Relaxed surfaces of MnFeB (Fmmm)

Miller indices refer to the conventional cell with roughly a = 7.1 Å, b = 7.1 Å, c = 4.2 Å. A slab's termination, or an adsorbate's site, needn't be the most stable one. Unless it was free, the lattice is the bulk crystal's, which may come from another functional.

A (131) slab (12 B, 12 Fe and 12 Mn atoms, net moment 59.5 μB), relaxed in r2SCAN:
36
Lattice="4.2026 0 0 0.9835 6.5879 0 0 0 25.3872" pbc="T T F"
Mn 0.997 2.341 7.125
B 3.108 5.607 7.354
Fe 0.98 5.202 7.569
Fe 3.166 0.826 7.739
Mn 3.101 3.589 7.93
B 1.118 0.316 8.066
B 4.083 2.121 9.23
Mn 3.093 5.558 9.435
Fe 2 1.679 9.639
Fe 1.015 3.927 9.614
Mn 4.195 0.057 9.953
B 3.125 3.497 10.128
B 1.952 5.178 11.22
Mn 4.137 2.04 11.367
Fe 2.089 0.413 11.696
Fe 4.081 4.751 11.684
Mn 2.019 3.104 11.993
B 0.985 6.573 12.129
B 3.038 1.661 13.258
Mn 2.005 5.129 13.394
Fe 0.951 1.232 13.691
Fe 4.145 3.483 13.704
Mn 4.089 6.193 14.021
B 2.071 3.055 14.167
B 0.899 4.736 15.259
Mn 3.048 1.588 15.435
Fe 2.023 6.555 15.748
Fe 3.008 4.307 15.773
Mn 0.93 2.675 15.952
B 4.143 6.112 16.157
B 1.922 1.33 17.322
Mn 0.923 4.644 17.457
Fe 4.076 0.82 17.648
Fe 3.044 3.031 17.819
B 0.916 2.626 18.033
Mn 3.027 5.892 18.263

A (111) slab (8 B, 8 Fe and 8 Mn atoms, net moment 41.1 μB), relaxed in r2SCAN:
24
Lattice="4.2026 0 0 -1.073 4.0664 0 0 0 26.2742" pbc="T T F"
Mn 2.119 2.674 6.967
B 3.14 0.776 7.528
Fe 1.057 0.267 7.696
Fe 0.039 2.19 8.741
B 2.176 1.561 8.942
Mn 2.102 3.718 9.313
Mn 1.057 0.313 10.409
B 0.965 2.476 10.768
Fe 3.101 1.877 10.922
Fe 2.082 3.818 12.046
B -0.017 3.241 12.277
Mn 1.016 1.361 12.617
Mn 3.097 1.942 13.657
B 4.13 0.063 13.997
Fe 0.959 3.552 14.228
Fe 1.012 1.426 15.352
B 3.148 0.828 15.506
Mn 3.056 2.99 15.865
Mn 0.938 3.652 16.961
B 1.937 1.743 17.333
Fe -0.129 1.114 17.533
Fe 3.056 3.036 18.578
B 0.973 2.527 18.746
Mn 1.994 0.629 19.307

A (011) slab (12 B, 12 Fe and 12 Mn atoms, net moment 61.2 μB), relaxed in r2SCAN:
36
Lattice="4.2056 0 0 0 7.2533 0 0 0 24.6592" pbc="T T F"
Fe 2.268 0 7.229
Mn 1.099 2.326 7.599
Mn 1.099 4.927 7.599
B 3.238 1.735 7.932
B 3.238 5.519 7.932
Fe 0.161 0 8.376
Fe 3.194 3.627 8.787
B 0.021 1.814 9.548
B 0.021 5.439 9.548
Mn 2.138 1.212 9.644
Mn 2.138 6.041 9.644
Fe 1.132 3.627 10.098
Fe 0.054 0 10.816
Mn 3.236 2.428 11.413
Mn 3.236 4.825 11.413
B 1.133 1.826 11.467
B 1.133 5.427 11.467
Fe 2.17 0 12.039
Fe 1.13 3.627 12.62
Mn 0.064 1.199 13.246
B 2.167 1.801 13.193
B 2.167 5.453 13.193
Mn 0.064 6.055 13.246
Fe 3.247 3.627 13.843
Fe 2.168 0 14.561
Mn 1.162 2.415 15.015
Mn 1.162 4.838 15.015
B 3.279 1.812 15.112
B 3.279 5.441 15.112
Fe 0.106 0 15.872
Fe 3.139 3.627 16.283
B 0.063 1.892 16.727
B 0.063 5.361 16.727
Mn 2.202 1.3 17.06
Mn 2.202 5.953 17.06
Fe 1.033 3.627 17.43

A (010) slab (6 B, 6 Fe and 6 Mn atoms, net moment 30.6 μB), relaxed in r2SCAN with the first 6 atoms held:
18
Lattice="4.2026 0 0 2.0566 3.665 0 0 0 23.9676" pbc="T T F"
Fe 3.13 1.833 10.77
B 2.101 0 11.383
B 1.028 1.833 11.383
Fe 0 0 11.995
Mn 2.084 1.22 13.198
Mn 4.175 2.445 13.198
Fe 0 0 7.221
B 2.101 0 7.824
B 1.028 1.833 7.824
Fe 3.13 1.833 8.313
Mn 1.04 0.609 9.587
Mn 5.219 3.056 9.587
Fe 0 0 14.386
B 2.101 0 14.992
B 1.028 1.833 14.992
Fe 3.13 1.833 15.741
Mn 1.05 0.615 16.824
Mn 5.209 3.05 16.824

A (311) slab (12 B, 12 Fe and 12 Mn atoms, net moment 63.7 μB), relaxed in r2SCAN:
36
Lattice="4.2056 0 0 -0.9887 6.5871 0 0 0 25.3808" pbc="T T F"
Mn -0.068 0.556 7.319
B 2.023 1.002 7.31
Fe 3.15 4.464 7.354
Mn 0.985 2.894 7.496
B 3.058 2.332 7.967
Fe 1.085 5.593 7.974
B 0.109 4.146 9.209
Fe 2.079 0.997 9.389
Mn 2.174 3.678 9.584
Mn 3.178 5.954 9.609
Fe 0.018 2.055 9.928
B 1.063 5.514 10.137
B 3.216 0.586 11.212
Fe 0.035 4.064 11.369
Mn 1.088 0.184 11.67
Mn 2.116 2.411 11.682
Fe 2.188 5.103 11.985
B -0.002 2.002 12.136
B 1.158 3.652 13.245
Fe 3.174 0.551 13.396
Mn 3.245 3.243 13.699
Mn 0.068 5.47 13.711
Fe 1.12 1.59 14.012
B 2.145 5.068 14.169
B 0.093 0.14 15.244
Fe 1.137 3.6 15.453
Mn 3.187 1.976 15.797
Mn 1.194 6.287 15.772
Fe 3.282 4.657 15.992
B 1.047 1.508 16.172
Fe 0.071 0.061 17.407
B 2.303 3.322 17.414
Mn 0.171 2.76 17.885
Fe 2.211 1.19 18.027
B 3.339 4.652 18.071
Mn 1.223 5.098 18.061

A (001) slab (10 B, 10 Fe and 10 Mn atoms, net moment 49.6 μB), relaxed in r2SCAN with the first 12 atoms held:
30
Lattice="5.1312 0 0 -0.0048 5.1312 0 0 0 23.836" pbc="T T F"
B 2.566 0 10.325
B -0.002 2.566 10.325
Mn 0.856 0.857 11.387
Fe 3.414 1.716 11.387
Fe 1.713 3.415 11.387
Mn 4.27 4.274 11.387
B 2.566 0 12.449
B -0.002 2.566 12.449
Fe 4.281 0.85 13.511
Mn 1.707 1.709 13.511
Mn 3.419 3.423 13.511
Fe 0.846 4.281 13.511
Mn 0.918 0.919 6.914
Mn 4.208 4.212 6.914
Fe 3.426 1.703 7.222
Fe 1.7 3.428 7.222
B 2.566 0 8.209
B -0.002 2.566 8.209
Fe 4.293 0.837 9.259
Mn 1.698 1.699 9.252
Mn 3.429 3.432 9.252
Fe 0.833 4.294 9.259
B 2.566 0 14.494
B -0.002 2.566 14.494
Fe 3.427 1.703 15.641
Fe 1.7 3.428 15.641
Mn 0.883 0.884 15.709
Mn 4.243 4.247 15.709
B 2.566 0 16.333
B -0.002 2.566 16.333

A (101) slab (12 B, 12 Fe and 12 Mn atoms, net moment 61.8 μB), relaxed in r2SCAN:
36
Lattice="4.2026 0 0 0 7.2601 0 0 0 24.6669" pbc="T T F"
Mn 3.036 0 6.979
Fe 4.151 2.355 7.753
Fe 4.151 4.905 7.753
B 2.014 1.733 7.875
B 2.014 5.527 7.875
Mn 0.942 0 8.371
Mn 2.056 3.63 8.691
B 1.091 1.808 9.541
B 1.091 5.452 9.541
Fe 3.168 1.203 9.614
Fe 3.168 6.057 9.614
Mn 4.172 3.63 10.141
Mn 1.006 0 10.806
Fe 2.057 2.44 11.405
Fe 2.057 4.82 11.405
B 4.155 1.823 11.453
B 4.155 5.437 11.453
Mn 3.099 0 12.023
Mn 4.144 3.63 12.644
B 3.088 1.807 13.214
B 3.088 5.453 13.214
Fe 0.983 1.19 13.262
Fe 0.983 6.07 13.262
Mn 2.034 3.63 13.861
Mn 3.071 0 14.526
B 1.949 1.822 15.126
Fe 4.074 2.427 15.053
Fe 4.074 4.833 15.053
B 1.949 5.438 15.126
Mn 0.984 0 15.976
Mn 2.098 3.63 16.296
B 1.026 1.897 16.792
B 1.026 5.363 16.792
Fe 3.092 1.275 16.914
Fe 3.092 5.985 16.914
Mn 0.005 3.63 17.688

A (031) slab (20 B, 20 Fe and 20 Mn atoms, net moment 98.5 μB), relaxed in r2SCAN:
60
Lattice="7.2533 0 0 0 7.3323 0 0 0 23.755" pbc="T T F"
Mn 1.306 7.245 7.05
Mn 5.947 7.245 7.05
Fe 0 2.503 7.16
Fe 0 4.95 7.189
B 1.693 3.744 7.354
B 5.56 3.744 7.354
Fe 3.627 4.262 8.093
B 1.821 5.355 8.116
B 5.432 5.355 8.116
Mn 2.385 1.932 8.171
Mn 4.868 1.932 8.171
Fe 3.627 6.749 8.267
Fe 0 1.28 9.181
Fe 0 6.174 9.245
B 1.813 0.15 9.304
B 5.44 0.15 9.304
Mn 1.136 3.716 9.336
Mn 6.118 3.716 9.336
Mn 2.386 5.575 10.249
Mn 4.867 5.575 10.249
Fe 3.627 0.694 10.299
B 1.801 1.916 10.303
B 5.452 1.916 10.303
Fe 3.627 3.151 10.254
Mn 1.199 0.108 11.356
Mn 6.054 0.108 11.356
Fe 0 2.534 11.386
B 1.809 3.754 11.361
B 5.445 3.754 11.361
Fe 0 5.008 11.387
Mn 2.427 1.928 12.399
Mn 4.826 1.928 12.399
Fe 3.627 4.361 12.368
B 1.818 5.615 12.394
B 5.435 5.615 12.394
Fe 3.627 6.835 12.369
B 1.826 0.121 13.452
B 5.427 0.121 13.452
Fe 0 1.343 13.456
Mn 1.241 3.794 13.506
Mn 6.013 3.794 13.506
Fe 0 6.218 13.501
Mn 2.491 5.653 14.419
Mn 4.762 5.653 14.419
B 1.814 1.887 14.451
B 5.439 1.887 14.451
Fe 3.627 3.195 14.51
Fe 3.627 0.757 14.574
Fe 0 2.62 15.488
Mn 1.242 0.105 15.584
Mn 6.012 0.105 15.584
B 1.805 4.014 15.639
B 5.448 4.014 15.639
Fe 0 5.107 15.662
B 1.933 5.625 16.401
B 5.32 5.625 16.401
Fe 3.627 4.42 16.566
Fe 3.627 6.867 16.595
Mn 2.32 2.124 16.705
Mn 4.933 2.124 16.705

A (301) slab (20 B, 20 Fe and 20 Mn atoms, net moment 107.7 μB), relaxed in r2SCAN:
60
Lattice="7.3306 0 0 0 7.2601 0 0 0 23.7397" pbc="T T F"
Mn 4.314 0 6.864
Mn 6.883 0 6.858
Fe 1.962 1.223 7.201
Fe 1.962 6.037 7.201
B 5.599 1.661 7.296
B 5.599 5.599 7.296
Mn 5.082 3.63 7.865
B 3.917 1.837 8.021
B 3.917 5.423 8.021
Mn 2.506 3.63 8.109
Fe 0.037 2.399 8.181
Fe 0.037 4.861 8.181
Mn 0.629 0 9.189
Mn 3.133 0 9.155
Fe 5.556 1.178 9.309
B 1.776 1.829 9.296
B 1.776 5.431 9.296
Fe 5.556 6.082 9.309
Fe 3.684 2.428 10.24
Mn 6.113 3.63 10.226
Fe 3.684 4.832 10.24
B 0.073 1.81 10.286
Mn 1.25 3.63 10.283
B 0.073 5.45 10.286
Mn 4.277 0 11.344
Mn 6.733 0 11.358
Fe 1.863 1.185 11.355
B 5.473 1.821 11.381
B 5.473 5.439 11.381
Fe 1.863 6.075 11.355
B 3.704 1.809 12.359
Fe 7.313 2.445 12.385
Mn 2.443 3.63 12.381
Mn 4.9 3.63 12.396
Fe 7.313 4.815 12.385
B 3.704 5.451 12.359
Mn 0.596 0 13.457
Mn 3.064 0 13.514
Fe 5.492 1.202 13.5
B 1.773 1.82 13.454
B 1.773 5.44 13.454
Fe 5.492 6.058 13.5
B 0.069 1.801 14.443
Fe 3.62 2.452 14.43
Fe 3.62 4.808 14.43
B 0.069 5.459 14.443
Mn 1.217 3.63 14.551
Mn 6.043 3.63 14.585
Mn 6.67 0 15.631
Fe 1.809 1.231 15.559
Fe 1.809 6.029 15.559
B 5.259 1.793 15.719
B 5.259 5.467 15.719
Mn 4.095 0 15.875
B 3.577 1.969 16.444
B 3.577 5.291 16.444
Fe 7.214 2.407 16.539
Fe 7.214 4.853 16.539
Mn 2.293 3.63 16.882
Mn 4.862 3.63 16.876
